Relaxed structures: Fm-3m TbTe(100) on Pm-3m PbTiO3(100)

4 cells of TbTe(100) on 5 of PbTiO3(100), with [01-1] along [012]; the film is strained by +1.1% and +1.1% in the plane and +0.0% along its normal. The learned potential PET-MAD placed the film on the substrate, for up to three pairs of terminations. DFT then relaxed up to 6 Å on each side of the interface, with the rest of the substrate held and the rest of the film rigid, and the same atoms of each slab alone.

The interface (75 O, 25 Pb, 16 Tb, 16 Te and 25 Ti atoms), relaxed in r2SCAN+rVV10:
157
Lattice="3.9296 7.8592 0 -7.8592 3.9296 0 0 0 44.8" pbc="T T F"
O -2.101 1.958 7.22
Pb -7.421 3.977 7.234
Pb -3.491 3.977 7.234
Pb 0.438 3.977 7.234
O -6.03 5.888 7.22
O -2.101 5.888 7.22
O 1.829 5.888 7.22
Pb -3.491 7.907 7.234
Pb 0.438 7.907 7.234
O -2.101 9.817 7.22
O -0.039 1.934 9.141
Ti -1.837 1.986 9.094
O -6.017 3.921 9.103
O -2.087 3.921 9.103
O 1.842 3.921 9.103
Ti -5.766 5.916 9.094
O -3.969 5.864 9.141
Ti -1.837 5.916 9.094
O -0.039 5.864 9.141
Ti 2.093 5.916 9.094
O -2.087 7.851 9.103
O 1.842 7.851 9.103
O -3.969 9.793 9.141
Ti -1.837 9.846 9.094
O -0.039 9.793 9.141
O -2.051 1.951 11.116
Pb -7.649 3.962 11.149
Pb -3.72 3.962 11.149
Pb 0.21 3.962 11.149
O -5.981 5.88 11.116
O -2.051 5.88 11.116
O 1.879 5.88 11.116
Pb -3.72 7.891 11.149
Pb 0.21 7.891 11.149
O -2.051 9.81 11.116
O -3.93 1.965 13.077
Ti -1.965 1.965 13.077
O 0 1.965 13.077
O -5.894 3.93 13.077
O -1.965 3.93 13.077
O 1.965 3.93 13.077
Ti -5.894 5.894 13.077
O -3.93 5.894 13.077
Ti -1.965 5.894 13.077
O 0 5.894 13.077
Ti 1.965 5.894 13.077
O -1.965 7.859 13.077
O 1.965 7.859 13.077
O -3.93 9.824 13.077
Ti -1.965 9.824 13.077
Pb 0 0 15.042
O -1.965 1.965 15.042
Pb -3.93 3.93 15.042
Pb 0 3.93 15.042
O -5.894 5.894 15.042
O -1.965 5.894 15.042
O 1.965 5.894 15.042
Pb -3.93 7.859 15.042
Pb 0 7.859 15.042
O -1.965 9.824 15.042
O -3.93 1.965 17.006
Ti -1.965 1.965 17.006
O 0 1.965 17.006
O -5.894 3.93 17.006
O -1.965 3.93 17.006
O 1.965 3.93 17.006
Ti -5.894 5.894 17.006
O -3.93 5.894 17.006
Ti -1.965 5.894 17.006
O 0 5.894 17.006
Ti 1.965 5.894 17.006
O -1.965 7.859 17.006
O 1.965 7.859 17.006
O -3.93 9.824 17.006
Ti -1.965 9.824 17.006
Pb 0 0 18.971
O -1.965 1.965 18.971
Pb -3.93 3.93 18.971
Pb 0 3.93 18.971
O -5.894 5.894 18.971
O -1.965 5.894 18.971
O 1.965 5.894 18.971
Pb -3.93 7.859 18.971
Pb 0 7.859 18.971
O -1.965 9.824 18.971
Ti -1.949 1.966 20.901
Ti -5.889 5.889 20.888
Ti -1.972 5.899 20.88
Ti 1.962 5.902 20.909
Ti -1.963 9.825 20.905
O 0.013 1.965 21.047
O -5.882 3.928 21.044
O -1.958 3.935 21.029
O -3.931 5.899 21.034
O -3.93 9.826 21.04
O -3.92 1.963 21.073
O 1.965 3.929 21.052
O -0.004 5.9 21.066
O -1.963 7.861 21.064
O 1.967 7.865 21.064
Pb 0.019 3.956 22.648
Pb -3.926 3.892 22.651
Pb 3.912 7.833 22.691
Pb -3.925 7.9 22.66
Pb 0.011 7.875 22.722
O -1.996 5.862 23.011
O -1.922 2.012 23.06
O -5.868 5.878 23.081
O 1.995 5.901 23.066
O -2 9.837 23.069
Ti -1.928 5.928 24.801
Ti -1.977 1.94 24.875
Ti -5.865 5.867 24.875
Ti 1.92 5.996 24.904
Ti -1.931 9.758 24.899
O -3.906 2.037 25.108
O -0.034 5.822 25.099
O -2.093 7.818 25.139
O 2.105 7.908 25.13
O 0.05 1.975 25.338
O -5.916 3.905 25.32
O -5.852 7.858 25.274
O -3.945 9.851 25.304
O -1.951 3.979 25.362
O -3.881 5.843 25.378
Tb -3.941 3.815 26.507
Tb 0.065 3.967 26.465
Tb -3.942 7.897 26.497
Tb 3.918 7.862 26.604
Te 1.739 6.048 28.067
Te -1.981 9.627 28.117
Te -1.81 2.3 28.243
Te -5.627 5.835 28.204
Tb 1.066 7.045 30.936
Tb -2.901 9.083 30.992
Tb -0.973 3.119 31.069
Tb -4.898 5.131 31.099
Te -1.923 6.101 31.14
Te 0.031 0.192 31.321
Te -3.909 2.15 31.423
Te 1.997 4.131 31.412
Te -0.956 3.139 34.106
Te -4.885 5.104 34.106
Te 1.009 7.068 34.106
Te -2.92 9.033 34.106
Tb 0.025 0.189 34.499
Tb -3.905 2.154 34.499
Tb 1.989 4.118 34.499
Tb -1.94 6.083 34.499
Tb -0.962 3.131 37.028
Tb -4.891 5.096 37.028
Tb 1.003 7.061 37.028
Tb -2.926 9.026 37.028
Te 0.023 0.184 37.609
Te -3.906 2.149 37.609
Te 1.988 4.114 37.609
Te -1.942 6.078 37.609

The strained slab of Fm-3m TbTe(100) alone (16 Tb and 16 Te atoms), relaxed in r2SCAN+rVV10:
32
Lattice="3.9296 7.8592 0 -7.8592 3.9296 0 0 0 23.04" pbc="T T F"
Te -0.893 3.179 6.56
Te -4.839 5.154 6.561
Te 1.055 7.118 6.562
Te -2.858 9.073 6.562
Tb 0.076 0.225 7.243
Tb -3.842 2.216 7.243
Tb 2.051 4.179 7.243
Tb -1.89 6.117 7.243
Tb -0.914 3.195 9.668
Tb -4.818 5.144 9.668
Tb 1.077 7.109 9.668
Tb -2.879 9.089 9.669
Te 0.085 0.251 10.225
Te -3.854 2.193 10.225
Te 2.04 4.158 10.225
Te -1.879 6.145 10.225
Te -0.903 3.193 12.938
Te -4.833 5.158 12.938
Te 1.061 7.123 12.938
Te -2.868 9.088 12.938
Tb 0.077 0.243 13.331
Tb -3.853 2.208 13.331
Tb 2.042 4.173 13.331
Tb -1.888 6.138 13.331
Tb -0.909 3.186 15.86
Tb -4.839 5.151 15.86
Tb 1.055 7.116 15.86
Tb -2.874 9.08 15.86
Te 0.075 0.239 16.442
Te -3.854 2.203 16.442
Te 2.04 4.168 16.442
Te -1.89 6.133 16.442
